Relaxed structures: Pn-3m Ag2O(110) on I-42d CuInSe2(110)

3 cells of Ag2O(110) on 2 of CuInSe2(110), with [1-11] along [1-10]; the film is strained by +0.3% and −0.1% in the plane and −0.1% along its normal. The learned potential PET-MAD placed the film on the substrate, for up to three pairs of terminations. DFT then relaxed up to 6 Å on each side of the interface, with the rest of the substrate held and the rest of the film rigid, and the same atoms of each slab alone.

The interface (84 Ag, 22 Cu, 22 In, 42 O and 44 Se atoms), relaxed in r2SCAN+rVV10:
214
Lattice="4.7131 6.689 0 -9.4933 6.689 0 0 0 57.6" pbc="T T F"
Se -6.941 7.616 6.901
Se 0.162 7.616 6.901
Se -2.388 4.078 7.067
Se -4.778 10.767 7.067
In -9.012 6.515 7.772
In -1.908 6.515 7.772
Cu -6.826 9.763 7.789
Cu 0.277 9.763 7.789
Cu -6.184 6.815 9.01
Cu 0.919 6.815 9.01
Se -5.91 4.343 9.113
Se 1.193 4.343 9.113
In -1.187 3.265 9.214
In -3.577 9.954 9.214
Se -3.761 7.378 9.345
Se 3.342 7.378 9.345
Se -7.209 7.451 11.113
Se -0.106 7.451 11.113
In -4.744 3.377 11.237
In 2.359 3.377 11.237
Cu -2.399 6.683 11.22
Cu 4.705 6.683 11.22
Se -2.302 4.273 11.371
Se -4.692 10.962 11.371
Se -1.115 0.937 13.161
Se -3.506 7.626 13.161
Cu -1.195 3.345 13.285
In -5.942 6.689 13.285
In 1.161 6.689 13.285
Cu -3.585 10.034 13.285
Se 1.099 4.08 13.409
Se -1.291 10.769 13.409
Se -2.453 4.08 15.207
Se -4.843 10.769 15.207
In 0 0 15.331
Cu -4.747 3.344 15.331
Cu 2.357 3.344 15.331
In -2.39 6.689 15.331
Se -7.057 7.626 15.454
Se 0.046 7.626 15.454
Se -5.862 4.282 17.253
Se 1.241 4.282 17.253
In -1.195 3.345 17.376
Cu -5.942 6.689 17.376
Cu 1.161 6.689 17.376
In -3.585 10.034 17.376
Se -3.648 7.424 17.5
Se 3.455 7.424 17.5
Se -7.199 7.424 19.298
Se -0.096 7.424 19.298
Cu 0 0 19.422
In -4.747 3.344 19.422
In 2.357 3.344 19.422
Cu -2.39 6.689 19.422
Se -2.31 4.282 19.546
Se -4.701 10.971 19.546
Se -1.115 0.937 21.344
Se -3.506 7.626 21.344
Cu -1.195 3.345 21.468
In -5.942 6.689 21.468
In 1.161 6.689 21.468
Cu -3.585 10.034 21.468
Se 1.099 4.08 21.591
Se -1.291 10.769 21.591
Se -4.902 10.786 23.327
Se -2.408 4.06 23.404
Cu -4.702 3.356 23.484
In -2.405 6.655 23.486
In 4.692 6.694 23.532
Cu 2.281 3.407 23.614
Se 0.013 7.637 23.631
Se -7.089 7.671 23.602
Se -5.86 4.334 25.348
Cu 0.962 6.466 25.478
Cu -5.989 6.732 25.523
In -3.601 10.102 25.47
In -1.044 3.346 25.559
Se 3.269 7.448 25.618
Se -3.684 7.486 25.613
Se 1.381 4.163 25.706
Cu -1.859 6.523 26.713
Cu -9.324 6.716 27.135
Se -7.165 7.551 27.429
In -0.064 10.038 27.49
Se -2.322 4.346 27.61
Se 0.157 7.452 27.625
Se -4.515 11.107 27.641
In -6.844 10 28.257
Ag -6.196 5.766 28.904
Ag 2.697 6.795 28.883
O 1.656 4.786 29.348
Ag -1.741 7.031 29.269
O -0.765 10.414 29.384
O -0.85 1.921 29.54
Ag -0.505 4.231 29.632
O -5.783 9.269 29.989
Ag -8.952 7.208 30.198
Ag -4.489 7.664 30.272
Ag -3.51 3.807 30.496
O -3.207 6.07 30.467
Ag -4.263 10.695 30.457
Ag 0.576 7.583 30.587
O -7.711 5.639 30.683
Ag -1.602 9.497 31.125
Ag 2.571 5.101 31.274
Ag -1.669 1.983 31.397
Ag -6.789 8.813 31.723
Ag -1.691 5.765 31.823
Ag -6.227 5.689 32.049
O -2.448 9.05 33.044
O -5.591 11.878 32.958
O -2.676 2.074 33.202
O -0.256 5.369 33.25
Ag -9.033 6.833 33.208
Ag -3.767 3.829 33.344
Ag 0.913 7.048 33.311
Ag -3.688 7.396 33.302
Ag -4.05 10.436 33.278
Ag 0.728 3.569 33.393
O -4.749 5.624 33.493
O -7.77 8.459 33.506
Ag -1.509 2.052 34.887
Ag -6.262 5.403 34.882
Ag -1.526 5.403 34.882
Ag 3.209 5.403 34.882
Ag -6.266 8.741 34.887
Ag -1.531 8.741 34.887
O -0.325 2.05 36.558
Ag -3.883 3.726 36.556
Ag 0.853 3.726 36.556
O -7.441 5.402 36.556
O -2.706 5.402 36.556
O 2.03 5.402 36.556
Ag -8.632 7.069 36.558
Ag -3.897 7.069 36.558
Ag 0.839 7.069 36.558
O -5.082 8.739 36.558
O -0.347 8.739 36.558
Ag -3.905 10.415 36.556
Ag -1.515 2.058 38.222
Ag -6.255 5.396 38.227
Ag -1.52 5.396 38.227
Ag 3.216 5.396 38.227
Ag -6.273 8.747 38.222
Ag -1.538 8.747 38.222
O -2.694 2.058 39.895
Ag -3.885 3.724 39.898
Ag 0.85 3.724 39.898
O -5.071 5.394 39.898
O -0.336 5.394 39.898
Ag -8.63 7.071 39.896
Ag -3.894 7.071 39.896
Ag 0.841 7.071 39.896
O -7.452 8.747 39.895
O -2.717 8.747 39.895
Ag -3.908 10.413 39.898
O -5.094 12.083 39.898
Ag -1.509 2.052 41.567
Ag -6.262 5.403 41.562
Ag -1.526 5.403 41.562
Ag 3.209 5.403 41.562
Ag -6.266 8.741 41.567
Ag -1.531 8.741 41.567
O -0.325 2.05 43.238
Ag -3.883 3.726 43.236
Ag 0.853 3.726 43.236
O -7.441 5.402 43.236
O -2.706 5.402 43.236
O 2.03 5.402 43.236
Ag -8.632 7.069 43.237
Ag -3.897 7.069 43.237
Ag 0.839 7.069 43.237
O -5.082 8.739 43.238
O -0.347 8.739 43.238
Ag -3.905 10.415 43.236
Ag -1.515 2.058 44.902
Ag -6.255 5.396 44.907
Ag -1.52 5.396 44.907
Ag 3.216 5.396 44.907
Ag -6.273 8.747 44.902
Ag -1.538 8.747 44.902
O -2.616 2.058 46.636
Ag -3.847 3.72 46.578
Ag 0.889 3.72 46.578
O -5.059 5.395 46.562
O -0.323 5.395 46.562
Ag -8.592 7.075 46.589
Ag -3.856 7.075 46.589
Ag 0.879 7.075 46.589
O -7.374 8.747 46.636
O -2.638 8.747 46.636
Ag -3.869 10.409 46.578
O -5.081 12.084 46.562
Ag -6.446 5.38 48.119
Ag -1.71 5.38 48.119
Ag 3.025 5.38 48.119
Ag -1.347 2.028 48.282
Ag -6.105 8.717 48.282
Ag -1.37 8.717 48.282
Ag -3.567 3.531 49.756
Ag 1.169 3.531 49.756
Ag -8.325 7.169 49.751
Ag -3.59 7.169 49.751
Ag 1.146 7.169 49.751
Ag -3.589 10.22 49.756
O -0.161 2.004 49.934
O -4.919 8.693 49.934
O -0.183 8.693 49.934
O -7.352 5.358 50.043
O -2.617 5.358 50.043
O 2.119 5.358 50.043
Ag -5.288 5.334 50.688
Ag -0.553 5.334 50.688
Ag -5.311 12.023 50.688

The strained slab of Pn-3m Ag2O(110) alone (84 Ag and 42 O atoms), relaxed in r2SCAN+rVV10:
126
Lattice="4.7131 6.689 0 -9.4933 6.689 0 0 0 35.84" pbc="T T F"
O -0.294 8.725 7.101
Ag 3.269 7.061 7.352
Ag -1.786 7.251 7.535
Ag -1.725 10.184 7.488
O -0.141 1.968 7.844
O 1.872 5.531 7.754
O -5.807 8.473 7.833
Ag 0.894 3.739 8.05
O -2.946 5.527 8.075
O -3.103 11.603 8.1
Ag -3.712 3.515 8.178
Ag -4.501 6.933 8.201
Ag -8.322 6.977 8.214
Ag -4.544 10.08 8.162
Ag 0.773 7.273 8.518
Ag -1.346 2.196 9.531
Ag 2.954 5.269 9.535
Ag -1.669 5.461 9.709
Ag -6.588 8.647 9.702
Ag -6.54 5.22 9.752
Ag -0.991 8.932 9.863
O -2.593 2.175 11.216
O -2.651 8.766 11.237
O -5.261 11.973 11.183
Ag -3.82 3.84 11.286
Ag 0.779 3.774 11.34
O -5.106 5.448 11.261
O -0.314 5.527 11.289
Ag -8.789 6.976 11.302
Ag -3.897 7.128 11.271
Ag 0.899 7.194 11.332
Ag -3.984 10.344 11.274
O -7.66 8.7 11.466
Ag -6.263 5.423 12.948
Ag -1.527 5.423 12.948
Ag 3.208 5.423 12.948
Ag -1.509 2.072 12.953
Ag -6.267 8.761 12.953
Ag -1.532 8.761 12.953
O -0.325 2.071 14.624
Ag -3.884 3.747 14.622
Ag 0.852 3.747 14.622
O -7.442 5.423 14.621
O -2.706 5.423 14.621
O 2.029 5.423 14.621
Ag -8.633 7.089 14.623
Ag -3.897 7.089 14.623
Ag 0.838 7.089 14.623
O -5.083 8.76 14.624
O -0.348 8.76 14.624
Ag -3.906 10.436 14.622
Ag -1.516 2.079 16.288
Ag -6.256 5.417 16.293
Ag -1.521 5.417 16.293
Ag 3.215 5.417 16.293
Ag -6.274 8.768 16.288
Ag -1.538 8.768 16.288
O -2.695 2.079 17.961
Ag -3.886 3.745 17.963
Ag 0.849 3.745 17.963
O -5.072 5.415 17.964
O -0.336 5.415 17.964
Ag -8.63 7.091 17.962
Ag -3.895 7.091 17.962
Ag 0.841 7.091 17.962
O -7.453 8.768 17.961
O -2.717 8.768 17.961
Ag -3.908 10.434 17.963
O -5.094 12.104 17.964
Ag -1.509 2.072 19.633
Ag -6.263 5.423 19.628
Ag -1.527 5.423 19.628
Ag 3.208 5.423 19.628
Ag -6.267 8.761 19.633
Ag -1.532 8.761 19.633
O -0.325 2.071 21.304
Ag -3.884 3.747 21.302
Ag 0.852 3.747 21.302
O -7.442 5.423 21.301
O -2.706 5.423 21.301
O 2.029 5.423 21.301
Ag -8.633 7.089 21.303
Ag -3.897 7.089 21.303
Ag 0.838 7.089 21.303
O -5.083 8.76 21.304
O -0.348 8.76 21.304
Ag -3.906 10.436 21.302
Ag -1.516 2.079 22.968
Ag -6.256 5.417 22.973
Ag -1.521 5.417 22.973
Ag 3.215 5.417 22.973
Ag -6.274 8.768 22.968
Ag -1.538 8.768 22.968
Ag -3.848 3.74 24.643
Ag 0.888 3.74 24.643
O -5.06 5.415 24.628
O -0.324 5.415 24.628
Ag -3.87 10.429 24.643
O -5.082 12.104 24.628
O -2.617 2.079 24.702
Ag -8.592 7.096 24.654
Ag -3.857 7.096 24.654
Ag 0.878 7.096 24.654
O -7.375 8.768 24.702
O -2.639 8.768 24.702
Ag -6.447 5.4 26.185
Ag -1.711 5.4 26.185
Ag 3.024 5.4 26.185
Ag -1.348 2.049 26.348
Ag -6.106 8.738 26.348
Ag -1.371 8.738 26.348
Ag -3.567 3.551 27.822
Ag 1.168 3.551 27.822
Ag -8.326 7.189 27.817
Ag -3.591 7.189 27.817
Ag 1.145 7.189 27.817
Ag -3.59 10.241 27.822
O -0.162 2.025 28
O -4.919 8.714 28
O -0.184 8.714 28
O -7.353 5.379 28.109
O -2.617 5.379 28.109
O 2.118 5.379 28.109
Ag -5.289 5.355 28.754
Ag -0.554 5.355 28.754
Ag -5.312 12.044 28.754
